Relaxed point defects in NiC2O6H2 (P21/c)

Each is one defect in a periodic cell, named by the atoms that it adds and removes. Nearby atoms may have rearranged, and its site needn't be the most stable one. Unless it was free, the lattice is the bulk crystal's, which may come from another functional.

One O vacancy (C24H24Ni12O71), relaxed in r2SCAN+U:
131
Lattice="-2.206 -8.9689 5.3112 -4.1161 0 -10.2803 12.94 8.9689 -10.9647" pbc="T T T"
O 8.941 8.282 -19.245
Ni 7.756 6.71 -18.573
O 6.56 5.12 -17.915
H 3.765 5.205 -16.563
O 7.834 7.363 -16.582
O 4.926 3.479 -16.307
Ni 6.636 4.465 -15.924
C 8.509 6.666 -15.741
O 8.348 5.449 -15.532
O 5.446 1.563 -15.261
O 9.454 7.268 -15.029
H 2.655 1.477 -13.906
O 6.699 3.812 -13.936
O 3.831 -1.285 -13.649
O 3.831 3.203 -13.644
C 3.671 -0.067 -13.442
C 3.679 4.422 -13.441
Ni 5.542 2.21 -13.266
C 7.394 0.016 -13.077
C 7.376 4.463 -13.073
O 7.218 1.221 -12.854
O 7.26 5.682 -12.858
O 4.343 0.629 -12.599
H 8.111 3.89 -12.488
O -0.18 -0.582 -12.028
O 10.212 6.092 -11.846
H 10.241 5.147 -11.593
O 1.632 -2.822 -11.503
O 1.633 1.654 -11.495
O 5.621 2.878 -11.267
O 11.25 7.959 -11.338
H 1.565 0.712 -11.246
C 11.128 6.739 -11.131
O 2.726 -0.998 -10.99
O 2.725 3.48 -10.985
C 2.572 -2.217 -10.788
C 2.573 2.26 -10.781
Ni 4.443 -0.019 -10.608
Ni 4.435 4.463 -10.605
C 6.299 2.187 -10.425
Ni -4.089 -0.019 -10.26
O 6.152 0.97 -10.216
C -2.217 -2.301 -10.084
H 7.33 -0.763 -9.976
O 3.249 -2.914 -9.948
O 3.253 1.566 -9.941
H 7.251 3.759 -9.913
O 7.237 2.803 -9.711
H -1.22 -0.748 -9.607
O -1.281 -1.693 -9.366
O 9.062 0.544 -9.19
O 9.073 5.034 -9.206
H 9.008 5.978 -8.96
H 8.991 1.485 -8.94
O 0.534 -3.94 -8.845
O 0.524 0.535 -8.833
O 10.149 3.204 -8.674
H 0.463 -2.998 -8.594
O 4.538 -0.685 -8.614
H 0.437 1.473 -8.576
O 4.526 3.808 -8.61
C 10.002 4.425 -8.477
O 1.635 -1.282 -8.334
C 1.472 -0.065 -8.126
Ni 3.347 -2.269 -7.955
Ni 3.338 2.217 -7.948
C 5.209 0.014 -7.77
O 5.049 1.23 -7.562
C -3.324 -4.467 -7.425
O 2.151 -3.852 -7.288
H 6.237 -1.525 -7.316
O 2.15 0.632 -7.286
H 6.215 2.958 -7.298
O -3.477 -3.249 -7.218
O 6.153 -0.589 -7.056
O 6.141 3.9 -7.051
H -2.317 -6.017 -6.957
H -2.306 -1.524 -6.976
O -2.385 -5.074 -6.71
O -2.39 -0.587 -6.714
O 7.947 1.657 -6.538
H 7.871 0.717 -6.287
O -0.565 -2.829 -6.191
O 3.429 -1.614 -5.958
O 3.424 2.873 -5.955
H -0.637 -3.77 -5.94
H -0.672 0.751 -5.946
C 8.888 2.261 -5.822
O 0.525 -1.003 -5.68
O -5.115 -6.093 -5.609
C 0.373 -2.221 -5.476
Ni 2.23 -0.017 -5.295
C 4.101 -2.307 -5.112
C 4.1 2.178 -5.113
O 3.947 -3.527 -4.907
O 3.944 0.959 -4.909
C -4.43 -6.785 -4.768
O -4.586 -8.003 -4.559
O 1.049 -2.915 -4.632
H 5.111 -0.76 -4.643
O 5.039 -1.702 -4.395
O 5.041 2.782 -4.398
H -3.412 -5.24 -4.329
O -3.479 -6.179 -4.072
O 6.846 0.536 -3.878
O -1.66 -3.937 -3.536
H -1.722 -2.993 -3.293
O 2.317 -0.671 -3.303
O -0.577 -5.766 -3.016
O -0.581 -1.281 -3.023
C -0.724 -4.546 -2.818
C -0.734 -0.062 -2.82
Ni 1.134 -2.26 -2.638
C 2.996 -4.464 -2.458
C 2.994 0.023 -2.46
O 2.845 -3.245 -2.258
O 2.84 1.241 -2.254
O -0.046 -3.853 -1.976
H 4.007 -1.524 -1.997
O -2.787 -7.278 -0.881
O 1.22 -1.608 -0.645
O -1.694 -5.463 -0.353
C -1.849 -6.69 -0.163
Ni 0.042 -4.505 0.02
O 1.752 -3.522 0.398
O -1.164 -7.385 0.671
H 2.909 -5.245 0.664
O -1.125 -2.907 0.681
O 0.116 -5.161 2.012
Ni -1.078 -6.745 2.675
O -2.264 -8.336 3.334
